Relaxed surfaces of Ru5PdGa6 (Immm)

Miller indices refer to the conventional cell with roughly a = 4.3 Å, b = 6.1 Å, c = 12.9 Å. A slab's termination, or an adsorbate's site, needn't be the most stable one. Unless it was free, the lattice is the bulk crystal's, which may come from another functional.

A (100) slab (30 Ga, 5 Pd and 25 Ru atoms), relaxed in r2SCAN:
60
Lattice="6.0257 0 0 0 12.7388 0 0 0 22.9132" pbc="T T F"
Ga 1.55 6.369 7.087
Ga 4.475 6.369 7.087
Ru 0 0 7.242
Pd 3.013 0 7.208
Ga 1.457 2.169 7.184
Ga 4.568 2.169 7.184
Ga 1.457 10.57 7.184
Ga 4.568 10.57 7.184
Ru 3.013 4.232 7.289
Ru 0 4.316 7.304
Ru 0 8.423 7.304
Ru 3.013 8.507 7.289
Ga 1.441 0 9.312
Ga 4.585 0 9.312
Ru 3.013 2.044 9.348
Ga 1.535 4.214 9.344
Ga 4.491 4.214 9.344
Ru 3.013 6.369 9.339
Ga 1.535 8.524 9.344
Ga 4.491 8.524 9.344
Ru 3.013 10.695 9.348
Ru 0 2.152 9.379
Pd 0 6.369 9.361
Ru 0 10.587 9.379
Ru 0 0 11.457
Pd 3.013 0 11.457
Ga 1.481 2.162 11.457
Ga 4.545 2.162 11.457
Ru 3.013 4.218 11.457
Ru 0 4.336 11.457
Ga 1.592 6.369 11.457
Ga 4.433 6.369 11.457
Ru 0 8.403 11.457
Ru 3.013 8.521 11.457
Ga 1.481 10.577 11.457
Ga 4.545 10.577 11.457
Ru 0 2.152 13.534
Ru 0 10.587 13.534
Ga 1.441 0 13.601
Ga 4.585 0 13.601
Ru 3.013 2.044 13.565
Ga 1.535 4.214 13.57
Ga 4.491 4.214 13.57
Pd 0 6.369 13.553
Ru 3.013 6.369 13.574
Ga 1.535 8.524 13.57
Ga 4.491 8.524 13.57
Ru 3.013 10.695 13.565
Ru 3.013 4.232 15.624
Ru 0 4.316 15.609
Ru 0 8.423 15.609
Ru 3.013 8.507 15.624
Ru 0 0 15.671
Pd 3.013 0 15.706
Ga 1.457 2.169 15.73
Ga 4.568 2.169 15.73
Ga 1.457 10.57 15.73
Ga 4.568 10.57 15.73
Ga 1.55 6.369 15.827
Ga 4.475 6.369 15.827

A (001) slab (12 Ga, 2 Pd and 10 Ru atoms), relaxed in r2SCAN with the first 8 atoms held:
24
Lattice="4.2466 0 0 0 6.0257 0 0 0 25.1421" pbc="T T F"
Ga 2.123 1.546 11.41
Ru 0 3.013 11.42
Ga 2.123 4.48 11.41
Ru 0 0 11.563
Pd 2.123 0 13.579
Ga 0 1.584 13.579
Ru 2.123 3.013 13.579
Ga 0 4.442 13.579
Ga 2.123 1.428 7.191
Pd 0 3.013 7.227
Ga 2.123 4.598 7.191
Ru 0 0 7.297
Ru 2.123 3.013 9.245
Ru 2.123 0 9.408
Ga 0 1.471 9.381
Ga 0 4.555 9.381
Ru 0 0 15.621
Ga 2.123 1.544 15.73
Ru 0 3.013 15.688
Ga 2.123 4.482 15.73
Ru 2.123 0 17.719
Ru 2.123 3.013 17.803
Ga 0 1.498 17.856
Ga 0 4.528 17.856

A (123) slab (30 Ga, 5 Pd and 25 Ru atoms), relaxed in r2SCAN:
60
Lattice="7.359 0 0 0.0164 10.4135 0 0 0 23.036" pbc="T T F"
Ga 6.179 0.855 7.149
Ga 3.656 2.647 7.175
Ga 1.217 4.331 7.246
Ga 6.147 5.981 7.224
Ga 3.627 7.84 7.244
Ga 1.302 9.561 7.226
Ru 1.251 1.744 7.343
Ru 6.127 3.403 7.347
Ru 3.66 5.235 7.322
Ru 1.193 6.953 7.314
Pd 6.131 8.628 7.296
Ru 3.748 0.043 7.376
Ga 4.936 4.349 9.34
Ga 2.403 0.85 9.402
Pd 4.906 1.72 9.434
Ga 0.052 2.613 9.402
Ru 0.016 5.191 9.439
Ga 2.424 6.088 9.353
Ru 4.906 6.9 9.402
Ga 0.02 7.781 9.423
Ru 2.443 8.681 9.425
Ga 4.89 9.489 9.422
Ru 7.304 10.409 9.362
Ru 2.52 3.473 9.468
Ru 1.195 1.716 11.526
Ru 6.052 3.457 11.491
Ga 1.172 4.299 11.523
Pd 3.675 5.189 11.518
Ga 6.178 6.079 11.513
Ru 1.298 6.922 11.545
Ga 3.718 7.825 11.465
Ru 6.155 8.662 11.51
Ga 1.195 9.556 11.473
Ru 3.683 10.396 11.518
Ga 6.155 0.823 11.563
Ga 3.632 2.553 11.571
Ga 2.461 0.89 13.614
Ru 4.907 1.698 13.611
Ga 7.33 2.598 13.613
Ru 2.444 3.479 13.634
Ru 7.334 5.188 13.597
Ru 4.83 6.906 13.568
Ga 7.298 7.766 13.634
Pd 2.444 8.659 13.602
Ga 4.947 9.529 13.634
Ga 4.926 4.291 13.683
Ga 2.414 6.03 13.696
Ru 0.062 10.384 13.674
Pd 1.219 1.751 15.74
Ru 6.157 3.425 15.722
Ru 3.69 5.144 15.714
Ru 1.223 6.976 15.689
Ru 6.099 8.635 15.693
Ru 3.602 10.336 15.66
Ga 6.048 0.817 15.81
Ga 3.723 2.539 15.792
Ga 1.203 4.398 15.812
Ga 6.133 6.048 15.79
Ga 3.694 7.732 15.861
Ga 1.171 9.523 15.887

A (101) slab (36 Ga, 6 Pd and 30 Ru atoms), relaxed in r2SCAN:
72
Lattice="6.0257 0 0 0 13.428 0 0 0 26.5059" pbc="T T F"
Pd 3.013 0.177 7.347
Ru 0 0.081 7.373
Ga 1.423 2.1 7.91
Ga 4.603 2.1 7.91
Ga 1.517 8.983 8.038
Ga 4.509 8.983 8.038
Ru 3.013 3.938 8.635
Ru 0 10.864 8.598
Ru 0 4.079 8.677
Ru 3.013 10.845 8.66
Ga 1.592 6.022 9.034
Ga 4.434 6.022 9.034
Ga 1.477 12.814 9.243
Ga 4.548 12.814 9.243
Ru 0 7.899 9.738
Ru 3.013 8.017 9.834
Ru 3.013 1.3 9.964
Ru 0 1.376 9.992
Ga 1.521 3.35 10.595
Ga 4.505 3.35 10.595
Ga 1.474 10.022 10.566
Ga 4.552 10.022 10.566
Pd 0 5.418 11.238
Ru 3.013 5.411 11.225
Ru 0 12.083 11.251
Pd 3.013 12.091 11.276
Ga 1.465 0.713 11.949
Ga 4.56 0.713 11.949
Ga 1.544 7.426 11.892
Ga 4.482 7.426 11.892
Ru 3.013 2.674 12.575
Ru 0 2.791 12.627
Ru 0 9.348 12.552
Ru 3.013 9.477 12.611
Ga 1.591 4.725 13.232
Ga 4.435 4.725 13.232
Ga 1.422 11.389 13.274
Ga 4.604 11.389 13.274
Ru 0 0.012 13.931
Ru 0 6.637 13.895
Ru 3.013 13.322 13.879
Ru 3.013 6.765 13.953
Ga 1.548 1.972 14.557
Ga 4.478 1.972 14.557
Ga 1.469 8.687 14.614
Ga 4.557 8.687 14.614
Pd 0 4.022 15.229
Ru 3.013 4.03 15.255
Ru 0 10.703 15.281
Pd 3.013 10.695 15.268
Ga 1.539 6.091 15.94
Ga 4.487 6.091 15.94
Ga 1.492 12.763 15.911
Ga 4.533 12.763 15.911
Ru 3.013 1.31 16.514
Ru 0 1.385 16.542
Ru 0 8.096 16.672
Ru 3.013 8.214 16.768
Ga 1.536 3.299 17.263
Ga 4.49 3.299 17.263
Ga 1.421 10.091 17.471
Ga 4.604 10.091 17.471
Ru 0 5.268 17.846
Ru 3.013 12.034 17.829
Ru 3.013 5.249 17.908
Ru 0 12.175 17.871
Ga 1.496 7.13 18.468
Ga 4.53 7.13 18.468
Ga 1.59 0.586 18.596
Ga 4.436 0.586 18.596
Ru 3.013 2.604 19.133
Pd 0 2.508 19.159
